Relaxed structures: amorphous Al0.6Zr0.4O1.03N0.44 on 4H-SiC

The learned potential PET-MAD made the insulator by melting and quenching. DFT then relaxed each cell, the stacks only partly.

A periodic stack with two interfaces, and hydrogen caps where the channel is cut (Al27C120H24N23O54Si120Zr18), relaxed in r2SCAN:
386
Lattice="9.2284 5.328 0 -9.2284 5.328 0 0 0 44.9459" pbc="T T T"
Si 1.571 2.63 0.045
Si -4.575 2.657 0.012
Si 0.035 5.34 0.042
Si 6.15 5.348 0.021
Si 1.574 7.986 0.034
Si 3.142 5.321 0.076
C 0.052 1.745 0.636
C -3.037 1.781 0.623
C -7.638 4.437 0.62
C -4.558 4.428 0.598
C -1.491 4.414 0.628
C 1.589 4.426 0.625
C -6.111 7.099 0.599
C -3.029 7.074 0.589
C 0.02 7.118 0.637
C 3.117 7.095 0.632
C -1.512 9.777 0.55
C 4.649 4.431 0.674
Si -3.067 1.777 2.512
Si 0.008 1.766 2.513
Si -7.684 4.443 2.5
Si -4.602 4.437 2.5
Si -1.534 4.435 2.507
Si 1.547 4.435 2.526
Si 4.62 4.437 2.536
Si -6.146 7.102 2.504
Si -3.064 7.095 2.489
Si -0.006 7.111 2.512
Si 3.084 7.104 2.524
Si -1.532 9.768 2.479
C -1.538 0.888 3.142
C 1.538 0.888 3.142
C -6.152 3.552 3.142
C -3.076 3.552 3.142
C 0 3.552 3.142
C 3.076 3.552 3.142
C 6.152 3.552 3.142
C -4.614 6.216 3.142
C -1.538 6.216 3.142
C 1.538 6.216 3.142
C 4.614 6.216 3.142
C 0 8.88 3.142
Si -1.538 0.888 5.036
Si 1.538 0.888 5.036
Si -6.152 3.552 5.036
Si -3.076 3.552 5.036
Si 0 3.552 5.036
Si 3.076 3.552 5.036
Si 6.152 3.552 5.036
Si -4.614 6.216 5.036
Si -1.538 6.216 5.036
Si 1.538 6.216 5.036
Si 4.614 6.216 5.036
Si 0 8.88 5.036
C -3.076 1.776 5.666
C 0 1.776 5.666
C 3.076 1.776 5.666
C -7.69 4.44 5.666
C -4.614 4.44 5.666
C -1.538 4.44 5.666
C 1.538 4.44 5.666
C 4.614 4.44 5.666
C 7.69 4.44 5.666
C -3.076 7.104 5.666
C 0 7.104 5.666
C 3.076 7.104 5.666
Si -3.076 1.776 7.554
Si 0 1.776 7.554
Si 3.076 1.776 7.554
Si -7.69 4.44 7.554
Si -4.614 4.44 7.554
Si -1.538 4.44 7.554
Si 1.538 4.44 7.554
Si 4.614 4.44 7.554
Si 7.69 4.44 7.554
Si -3.076 7.104 7.554
Si 0 7.104 7.554
Si 3.076 7.104 7.554
C 0 0 8.178
C -4.614 2.664 8.178
C -1.538 2.664 8.178
C 1.538 2.664 8.178
C 4.614 2.664 8.178
C -6.152 5.328 8.178
C -3.076 5.328 8.178
C 0 5.328 8.178
C 3.076 5.328 8.178
C 6.152 5.328 8.178
C -1.538 7.992 8.178
C 1.538 7.992 8.178
Si 0 0 10.071
Si -4.614 2.664 10.071
Si -1.538 2.664 10.071
Si 1.538 2.664 10.071
Si 4.614 2.664 10.071
Si -6.152 5.328 10.071
Si -3.076 5.328 10.071
Si 0 5.328 10.071
Si 3.076 5.328 10.071
Si 6.152 5.328 10.071
Si -1.538 7.992 10.071
Si 1.538 7.992 10.071
C -3.076 1.776 10.702
C 0 1.776 10.702
C 3.076 1.776 10.702
C -7.69 4.44 10.702
C -4.614 4.44 10.702
C -1.538 4.44 10.702
C 1.538 4.44 10.702
C 4.614 4.44 10.702
C 7.69 4.44 10.702
C -3.076 7.104 10.702
C 0 7.104 10.702
C 3.076 7.104 10.702
H -3.076 1.776 11.772
H 0 1.776 11.772
H 3.076 1.776 11.772
H -7.69 4.44 11.772
H -4.614 4.44 11.772
H -1.538 4.44 11.772
H 1.538 4.44 11.772
H 4.614 4.44 11.772
H 7.69 4.44 11.772
H -3.076 7.104 11.772
H 0 7.104 11.772
H 3.076 7.104 11.772
H -3.076 1.776 15.632
H 0 1.776 15.632
H 3.076 1.776 15.632
H -7.69 4.44 15.632
H -4.614 4.44 15.632
H -1.538 4.44 15.632
H 1.538 4.44 15.632
H 4.614 4.44 15.632
H 7.69 4.44 15.632
H -3.076 7.104 15.632
H 0 7.104 15.632
H 3.076 7.104 15.632
C -3.076 1.776 16.702
C 0 1.776 16.702
C 3.076 1.776 16.702
C -7.69 4.44 16.702
C -4.614 4.44 16.702
C -1.538 4.44 16.702
C 1.538 4.44 16.702
C 4.614 4.44 16.702
C 7.69 4.44 16.702
C -3.076 7.104 16.702
C 0 7.104 16.702
C 3.076 7.104 16.702
Si 0 0 17.333
Si -4.614 2.664 17.333
Si -1.538 2.664 17.333
Si 1.538 2.664 17.333
Si 4.614 2.664 17.333
Si -6.152 5.328 17.333
Si -3.076 5.328 17.333
Si 0 5.328 17.333
Si 3.076 5.328 17.333
Si 6.152 5.328 17.333
Si -1.538 7.992 17.333
Si 1.538 7.992 17.333
C 0 0 19.227
C -4.614 2.664 19.227
C -1.538 2.664 19.227
C 1.538 2.664 19.227
C 4.614 2.664 19.227
C -6.152 5.328 19.227
C -3.076 5.328 19.227
C 0 5.328 19.227
C 3.076 5.328 19.227
C 6.152 5.328 19.227
C -1.538 7.992 19.227
C 1.538 7.992 19.227
Si -3.076 1.776 19.85
Si 0 1.776 19.85
Si 3.076 1.776 19.85
Si -7.69 4.44 19.85
Si -4.614 4.44 19.85
Si -1.538 4.44 19.85
Si 1.538 4.44 19.85
Si 4.614 4.44 19.85
Si 7.69 4.44 19.85
Si -3.076 7.104 19.85
Si 0 7.104 19.85
Si 3.076 7.104 19.85
C -3.076 1.776 21.738
C 0 1.776 21.738
C 3.076 1.776 21.738
C -7.69 4.44 21.738
C -4.614 4.44 21.738
C -1.538 4.44 21.738
C 1.538 4.44 21.738
C 4.614 4.44 21.738
C 7.69 4.44 21.738
C -3.076 7.104 21.738
C 0 7.104 21.738
C 3.076 7.104 21.738
Si -1.538 0.888 22.369
Si 1.538 0.888 22.369
Si -6.152 3.552 22.369
Si -3.076 3.552 22.369
Si 0 3.552 22.369
Si 3.076 3.552 22.369
Si 6.152 3.552 22.369
Si -4.614 6.216 22.369
Si -1.538 6.216 22.369
Si 1.538 6.216 22.369
Si 4.614 6.216 22.369
Si 0 8.88 22.369
C -1.538 0.888 24.262
C 1.538 0.888 24.262
C -6.152 3.552 24.262
C -3.076 3.552 24.262
C 0 3.552 24.262
C 3.076 3.552 24.262
C 6.152 3.552 24.262
C -4.614 6.216 24.262
C -1.538 6.216 24.262
C 1.538 6.216 24.262
C 4.614 6.216 24.262
C 0 8.88 24.262
Si -3.077 1.777 24.883
Si -0.009 1.771 24.891
Si 3.068 1.776 24.871
Si -4.62 4.436 24.884
Si -1.543 4.44 24.891
Si 1.537 4.447 24.881
Si 4.609 4.443 24.892
Si 7.682 4.437 24.908
Si -3.075 7.104 24.875
Si -0.012 7.102 24.915
Si 3.06 7.113 24.905
Si 1.524 9.766 24.915
C 6.122 7.113 26.748
C -0.043 1.777 26.778
C 3.036 1.782 26.756
C -4.65 4.441 26.783
C -1.572 4.448 26.781
C 4.578 4.447 26.809
C 7.634 4.434 26.814
C 1.518 4.459 26.765
C -3.112 7.106 26.767
C -0.065 7.094 26.816
C 3.013 7.14 26.805
C 1.473 9.778 26.825
Si 1.481 2.685 27.33
Si 4.58 2.658 27.33
Si -1.577 2.675 27.429
Si -6.205 5.313 27.394
Si -3.112 5.329 27.356
Si -0.03 5.311 27.422
Si 3.041 5.367 27.397
Si 6.105 5.362 27.426
Si 4.583 7.988 27.363
Si 9.149 5.338 27.451
Si -1.597 7.988 27.457
Si 1.425 8.015 27.524
O 1.544 2.673 28.992
O -3.15 5.406 29.045
O -6.199 5.454 29.015
O 3.118 5.535 29.047
O -4.674 7.773 29.026
O 4.676 7.948 29.022
N -1.542 2.705 29.137
O 0.089 5.138 29.05
O 8.886 5.337 29.094
O 6.018 5.545 29.061
O -1.824 7.937 29.125
N 1.115 8.034 29.206
Al 2.952 1.749 29.573
Al -3.187 7.065 29.859
Al 4.479 6.318 30.021
Al -1.563 1.011 30.102
Al -0.039 3.551 30.188
Zr -3.151 3.637 30.318
Zr 1.488 6.306 30.433
Zr -0.055 9.015 30.607
O -0.191 1.871 31.146
O 6.034 6.957 31.072
O -1.503 4.329 31.218
O 2.896 2.112 31.251
O 4.434 4.685 31.316
N 3.257 7.138 31.328
N 1.172 4.463 31.381
O 7.481 4.885 31.376
O -3.372 6.826 31.541
O -4.621 4.376 31.636
N -7.774 4.71 31.6
Al 2.884 3.846 31.726
Al -6.258 3.647 31.818
N 0.186 7.273 31.912
Al 5.913 5.394 31.993
Zr 1.288 1.233 32.306
Zr -0.801 5.459 32.746
Al -4.057 5.703 32.727
Al 3.515 6.829 33.166
O 2.63 3.405 33.429
O 5.142 6.05 33.498
Al 1.074 7.62 33.612
N 2.761 8.498 33.653
N -2.596 5.212 33.75
O -5.589 5.97 33.755
O 2.042 6.043 33.841
O 0.688 1.27 34.244
O -0.146 4.414 34.423
Al 1.617 4.486 34.513
O -0.305 7.376 34.667
Al -6.104 4.512 34.903
Zr 3.544 2.459 35.036
Zr 5.935 5.997 35.426
Zr -2.108 4.292 35.501
N 7.489 4.648 35.571
O -3.862 7.703 35.808
Zr -0.164 0.629 35.867
N -4.513 4.271 35.901
O -7.691 4.441 35.947
N -1.966 2.12 35.962
N 2.521 3.933 35.986
Zr -1.515 7.945 36.116
O -6.121 6.425 36.445
N 4.335 6.383 36.573
Al -4.246 6.007 36.684
O -2.375 5.926 36.755
Al -4.854 2.854 37.077
Zr 3.172 4.945 37.612
Al 1.391 9.047 37.607
O 0.394 1.679 37.698
N -0.305 8.311 37.718
Al 2.195 1.361 37.95
Al -2.077 2.359 37.88
N -1.108 3.941 38.032
O 2.87 8.204 38.12
O -4.457 6.18 38.428
N -3.674 3.145 38.47
O 2.765 2.861 38.677
O -7.702 5.175 38.671
O 1.527 5.416 38.691
O 4.865 4.594 38.755
O 7.376 6.136 38.792
Zr -2.618 5.005 39.051
Al -0.109 0.47 39.34
Zr 0.319 3.629 39.425
Al -0.822 8.057 39.481
O -2.383 7.154 39.647
Zr -4.478 7.907 39.639
Al 6.019 5.502 39.874
Zr 4.031 8.284 39.976
Al 1.614 6.102 40.342
O -0.586 9.678 40.26
O 0.213 1.779 40.586
N -1.397 4.406 40.673
N 0.226 7.183 40.733
O -4.187 4.533 40.849
O 5.817 4.026 40.926
N 5.603 6.975 40.931
O -6.709 4.182 40.994
O 1.514 4.462 41.016
O 3.138 6.664 40.956
O -5.423 7.005 41.006
Al -5.57 5.411 41.663
Zr 0.727 9.054 41.947
Zr -2.695 3.313 41.984
Zr -1.119 6.19 42.058
Al 4.453 6.338 42.332
Al 0.111 1.703 42.44
Al 6.137 3.642 42.605
Al 1.636 4.447 42.734
N -9.003 5.355 43.132
N -1.541 8.038 43.088
N -1.355 2.51 43.213
O -2.829 5.157 43.227
O 1.468 2.736 43.277
O 4.801 2.79 43.336
O 3.145 5.298 43.304
O 5.884 5.309 43.298
O -5.934 5.351 43.322
N 0.17 5.357 43.292
O 4.704 7.859 43.295
O 1.579 7.996 43.359
Si -1.46 2.629 44.919
Si -9.157 5.311 44.852
Si -6.086 5.317 44.915
Si -3.004 5.292 44.894
Si -4.561 7.984 44.938
Si -1.5 7.991 44.853

A periodic stack with two interfaces, and hydrogen caps where the channel is cut (Al27C120H24N23O54Si120Zr18), relaxed in r2SCAN:
386
Lattice="9.2284 5.328 0 -9.2284 5.328 0 0 0 44.2874" pbc="T T T"
Si -6.166 5.319 0.035
Si 6.145 5.368 0.002
Si -1.565 8.047 0.006
Si 0.012 5.328 0.064
Si 3.059 5.325 0.082
Si 9.177 5.343 0.051
Si 1.517 8.003 0.113
C -3.084 1.801 0.611
C -0.004 1.785 0.623
C 3.074 1.779 0.597
C -4.6 4.444 0.569
C -1.536 4.441 0.588
C 4.61 4.447 0.594
C -3.1 7.12 0.602
C -0.025 7.111 0.646
C 3.082 7.113 0.631
C 1.506 9.781 0.646
C 1.535 4.42 0.652
C 7.66 4.474 0.683
Si -3.075 1.783 2.5
Si -0.001 1.781 2.507
Si 3.078 1.777 2.5
Si -4.604 4.439 2.484
Si -1.54 4.437 2.494
Si 1.535 4.429 2.527
Si 4.618 4.438 2.511
Si 7.683 4.448 2.535
Si -3.086 7.104 2.497
Si -0.009 7.104 2.528
Si 3.084 7.105 2.524
Si 1.529 9.771 2.532
C -1.538 0.888 3.142
C 1.538 0.888 3.142
C -6.152 3.552 3.142
C -3.076 3.552 3.142
C 0 3.552 3.142
C 3.076 3.552 3.142
C 6.152 3.552 3.142
C -4.614 6.216 3.142
C -1.538 6.216 3.142
C 1.538 6.216 3.142
C 4.614 6.216 3.142
C 0 8.88 3.142
Si -1.538 0.888 5.036
Si 1.538 0.888 5.036
Si -6.152 3.552 5.036
Si -3.076 3.552 5.036
Si 0 3.552 5.036
Si 3.076 3.552 5.036
Si 6.152 3.552 5.036
Si -4.614 6.216 5.036
Si -1.538 6.216 5.036
Si 1.538 6.216 5.036
Si 4.614 6.216 5.036
Si 0 8.88 5.036
C -3.076 1.776 5.666
C 0 1.776 5.666
C 3.076 1.776 5.666
C -7.69 4.44 5.666
C -4.614 4.44 5.666
C -1.538 4.44 5.666
C 1.538 4.44 5.666
C 4.614 4.44 5.666
C 7.69 4.44 5.666
C -3.076 7.104 5.666
C 0 7.104 5.666
C 3.076 7.104 5.666
Si -3.076 1.776 7.554
Si 0 1.776 7.554
Si 3.076 1.776 7.554
Si -7.69 4.44 7.554
Si -4.614 4.44 7.554
Si -1.538 4.44 7.554
Si 1.538 4.44 7.554
Si 4.614 4.44 7.554
Si 7.69 4.44 7.554
Si -3.076 7.104 7.554
Si 0 7.104 7.554
Si 3.076 7.104 7.554
C 0 0 8.178
C -4.614 2.664 8.178
C -1.538 2.664 8.178
C 1.538 2.664 8.178
C 4.614 2.664 8.178
C -6.152 5.328 8.178
C -3.076 5.328 8.178
C 0 5.328 8.178
C 3.076 5.328 8.178
C 6.152 5.328 8.178
C -1.538 7.992 8.178
C 1.538 7.992 8.178
Si 0 0 10.071
Si -4.614 2.664 10.071
Si -1.538 2.664 10.071
Si 1.538 2.664 10.071
Si 4.614 2.664 10.071
Si -6.152 5.328 10.071
Si -3.076 5.328 10.071
Si 0 5.328 10.071
Si 3.076 5.328 10.071
Si 6.152 5.328 10.071
Si -1.538 7.992 10.071
Si 1.538 7.992 10.071
C -3.076 1.776 10.702
C 0 1.776 10.702
C 3.076 1.776 10.702
C -7.69 4.44 10.702
C -4.614 4.44 10.702
C -1.538 4.44 10.702
C 1.538 4.44 10.702
C 4.614 4.44 10.702
C 7.69 4.44 10.702
C -3.076 7.104 10.702
C 0 7.104 10.702
C 3.076 7.104 10.702
H -3.076 1.776 11.772
H 0 1.776 11.772
H 3.076 1.776 11.772
H -7.69 4.44 11.772
H -4.614 4.44 11.772
H -1.538 4.44 11.772
H 1.538 4.44 11.772
H 4.614 4.44 11.772
H 7.69 4.44 11.772
H -3.076 7.104 11.772
H 0 7.104 11.772
H 3.076 7.104 11.772
H -3.076 1.776 15.632
H 0 1.776 15.632
H 3.076 1.776 15.632
H -7.69 4.44 15.632
H -4.614 4.44 15.632
H -1.538 4.44 15.632
H 1.538 4.44 15.632
H 4.614 4.44 15.632
H 7.69 4.44 15.632
H -3.076 7.104 15.632
H 0 7.104 15.632
H 3.076 7.104 15.632
C -3.076 1.776 16.702
C 0 1.776 16.702
C 3.076 1.776 16.702
C -7.69 4.44 16.702
C -4.614 4.44 16.702
C -1.538 4.44 16.702
C 1.538 4.44 16.702
C 4.614 4.44 16.702
C 7.69 4.44 16.702
C -3.076 7.104 16.702
C 0 7.104 16.702
C 3.076 7.104 16.702
Si 0 0 17.333
Si -4.614 2.664 17.333
Si -1.538 2.664 17.333
Si 1.538 2.664 17.333
Si 4.614 2.664 17.333
Si -6.152 5.328 17.333
Si -3.076 5.328 17.333
Si 0 5.328 17.333
Si 3.076 5.328 17.333
Si 6.152 5.328 17.333
Si -1.538 7.992 17.333
Si 1.538 7.992 17.333
C 0 0 19.227
C -4.614 2.664 19.227
C -1.538 2.664 19.227
C 1.538 2.664 19.227
C 4.614 2.664 19.227
C -6.152 5.328 19.227
C -3.076 5.328 19.227
C 0 5.328 19.227
C 3.076 5.328 19.227
C 6.152 5.328 19.227
C -1.538 7.992 19.227
C 1.538 7.992 19.227
Si -3.076 1.776 19.85
Si 0 1.776 19.85
Si 3.076 1.776 19.85
Si -7.69 4.44 19.85
Si -4.614 4.44 19.85
Si -1.538 4.44 19.85
Si 1.538 4.44 19.85
Si 4.614 4.44 19.85
Si 7.69 4.44 19.85
Si -3.076 7.104 19.85
Si 0 7.104 19.85
Si 3.076 7.104 19.85
C -3.076 1.776 21.738
C 0 1.776 21.738
C 3.076 1.776 21.738
C -7.69 4.44 21.738
C -4.614 4.44 21.738
C -1.538 4.44 21.738
C 1.538 4.44 21.738
C 4.614 4.44 21.738
C 7.69 4.44 21.738
C -3.076 7.104 21.738
C 0 7.104 21.738
C 3.076 7.104 21.738
Si -1.538 0.888 22.369
Si 1.538 0.888 22.369
Si -6.152 3.552 22.369
Si -3.076 3.552 22.369
Si 0 3.552 22.369
Si 3.076 3.552 22.369
Si 6.152 3.552 22.369
Si -4.614 6.216 22.369
Si -1.538 6.216 22.369
Si 1.538 6.216 22.369
Si 4.614 6.216 22.369
Si 0 8.88 22.369
C -1.538 0.888 24.262
C 1.538 0.888 24.262
C -6.152 3.552 24.262
C -3.076 3.552 24.262
C 0 3.552 24.262
C 3.076 3.552 24.262
C 6.152 3.552 24.262
C -4.614 6.216 24.262
C -1.538 6.216 24.262
C 1.538 6.216 24.262
C 4.614 6.216 24.262
C 0 8.88 24.262
Si -3.072 1.775 24.893
Si 0.005 1.771 24.894
Si -7.689 4.446 24.898
Si -4.611 4.441 24.93
Si -1.544 4.438 24.885
Si 1.536 4.432 24.869
Si 4.614 4.431 24.887
Si -6.152 7.094 24.908
Si -3.077 7.095 24.902
Si 0 7.108 24.892
Si 3.085 7.109 24.878
Si -1.533 9.765 24.871
C 1.533 4.429 26.739
C -1.519 9.752 26.745
C 0.017 1.758 26.786
C -7.688 4.444 26.803
C -1.54 4.428 26.763
C 4.612 4.418 26.781
C -6.153 7.073 26.796
C -3.068 7.08 26.779
C 0.008 7.116 26.806
C 3.105 7.111 26.755
C 6.182 7.084 26.787
C -4.599 4.427 26.869
Si -0.011 5.322 27.325
Si 3.071 5.327 27.297
Si 6.171 5.282 27.338
Si -1.501 2.659 27.393
Si 1.553 2.652 27.43
Si -1.56 7.994 27.383
Si 1.573 7.997 27.383
Si -0.01 10.647 27.404
Si -6.148 5.309 27.476
Si -3.041 5.319 27.499
Si -4.617 7.951 27.458
Si 4.662 7.957 27.462
O 2.881 5.44 28.943
O -1.427 2.698 29.036
O 6.288 5.196 28.98
O -0.009 5.274 28.981
O -1.723 8.1 29.036
O 1.759 8.078 29.025
N 1.557 2.764 29.145
N -4.622 7.809 29.135
O -0.061 10.594 29.095
O -6.241 5.23 29.179
N -2.914 5.344 29.244
N 4.708 7.801 29.212
Al 1.494 4.572 29.795
Al 3.013 7.002 29.957
Al -3.095 7.198 29.963
Al 5.814 6.505 30.072
Al -1.357 4.766 30.235
Al -1.529 9.62 30.212
Al 1.535 9.693 30.235
Zr 3.072 1.958 30.406
Zr -0.234 1.851 30.571
Zr -4.291 4.166 30.64
O 0.03 8.871 30.917
O 0.14 3.969 31.026
O 2.966 8.624 31.118
N 1.718 6.083 31.154
O 4.451 6.127 31.211
N 7.236 6.085 31.196
O -2.433 3.653 31.302
N -7.786 6.021 31.273
O -2.78 8.651 31.287
O -4.217 6.218 31.364
O -1.328 6.33 31.354
Al 0.249 7.223 31.486
O 2.633 3.476 31.599
Al 1.383 4.537 32.256
Zr 5.592 4.84 32.656
Al -2.34 2.406 32.835
O -4.202 2.801 32.766
Zr 3.075 7.202 32.784
O -0.325 2.234 32.872
Zr -2.848 6.775 32.917
Al 1.096 1.06 33.035
O 0.969 7.481 33.101
O 3.684 5.314 33.574
N -3.761 8.377 33.768
O 6.743 6.086 33.869
O -6.235 3.638 34.025
N 0.856 4.659 34
O 0.279 10.476 33.996
O 2.303 1.557 34.22
Al -4.38 3.74 34.298
N -2.201 3.741 34.298
N -4.066 5.63 34.322
Al -0.399 3.34 34.381
O -1.273 6.575 34.567
Al 0.546 6.597 34.565
Al 1.564 9.604 34.82
Al 2.528 4.688 34.891
Al 8.138 5.849 35.034
Zr -4.95 7.402 35.091
O 2.176 6.318 35.414
O 0.714 8.2 35.547
N -0.246 2.086 35.748
Zr -2.449 5.34 35.69
O 4.662 7.919 35.676
Al 1.563 1.723 36.058
N 2.827 3.305 36.099
O 7.965 4.718 36.3
O -7.184 5.267 36.26
O -3.708 6.964 36.683
Al -0.377 8.713 36.839
Zr 2.656 7.633 36.982
Al -3.674 2.735 37.166
N -2.484 4.168 37.442
O 0.423 4.399 37.633
O -2.581 1.55 37.923
Zr -0.726 2.789 37.851
O -1.351 7.696 37.888
O 2.95 5.974 38.037
N 1.08 8.615 38.029
N 1.36 1.8 38.123
N -5.203 3.464 38.078
Zr 2.226 3.777 38.145
Al -3.11 7.923 38.118
O 5.562 4.213 38.354
Zr -7.216 5.125 38.524
Zr -3.852 4.742 39.051
Al 6.248 5.614 39.129
O -3.555 6.794 39.439
Zr -0.104 8.027 39.675
Al 3.332 5.917 39.769
O -0.403 3.094 40
O -5.713 5.188 39.955
N 2.807 4.201 40.124
O 4.968 6.369 40.198
O -1.844 8.905 40.242
O -3.076 3.543 40.417
N 0.965 9.914 40.369
O 7.433 6.063 40.528
O -0.975 6.283 40.471
O 2.045 7.047 40.483
Zr 0.179 1.611 41.264
Zr -6.558 3.897 41.302
Zr -1.387 4.436 41.359
Zr -2.894 7.257 41.433
Al -3.178 1.858 41.52
Al 2.978 3.557 41.784
Al 7.584 4.618 41.754
Al 1.563 6.262 42.002
N -1.512 2.612 42.483
N 1.546 2.592 42.481
O 4.502 2.774 42.535
N -2.864 5.502 42.477
O 6.197 5.492 42.632
O 4.64 7.911 42.553
N -1.643 8.3 42.633
O -6.276 5.184 42.707
O 2.907 5.252 42.682
O 0.184 5.36 42.673
O 8.989 5.397 42.688
O 1.573 7.887 42.748
Si 1.521 2.635 44.216
Si -4.606 2.666 44.211
Si -1.53 2.655 44.215
Si 4.597 2.672 44.247
Si -3.053 5.36 44.183
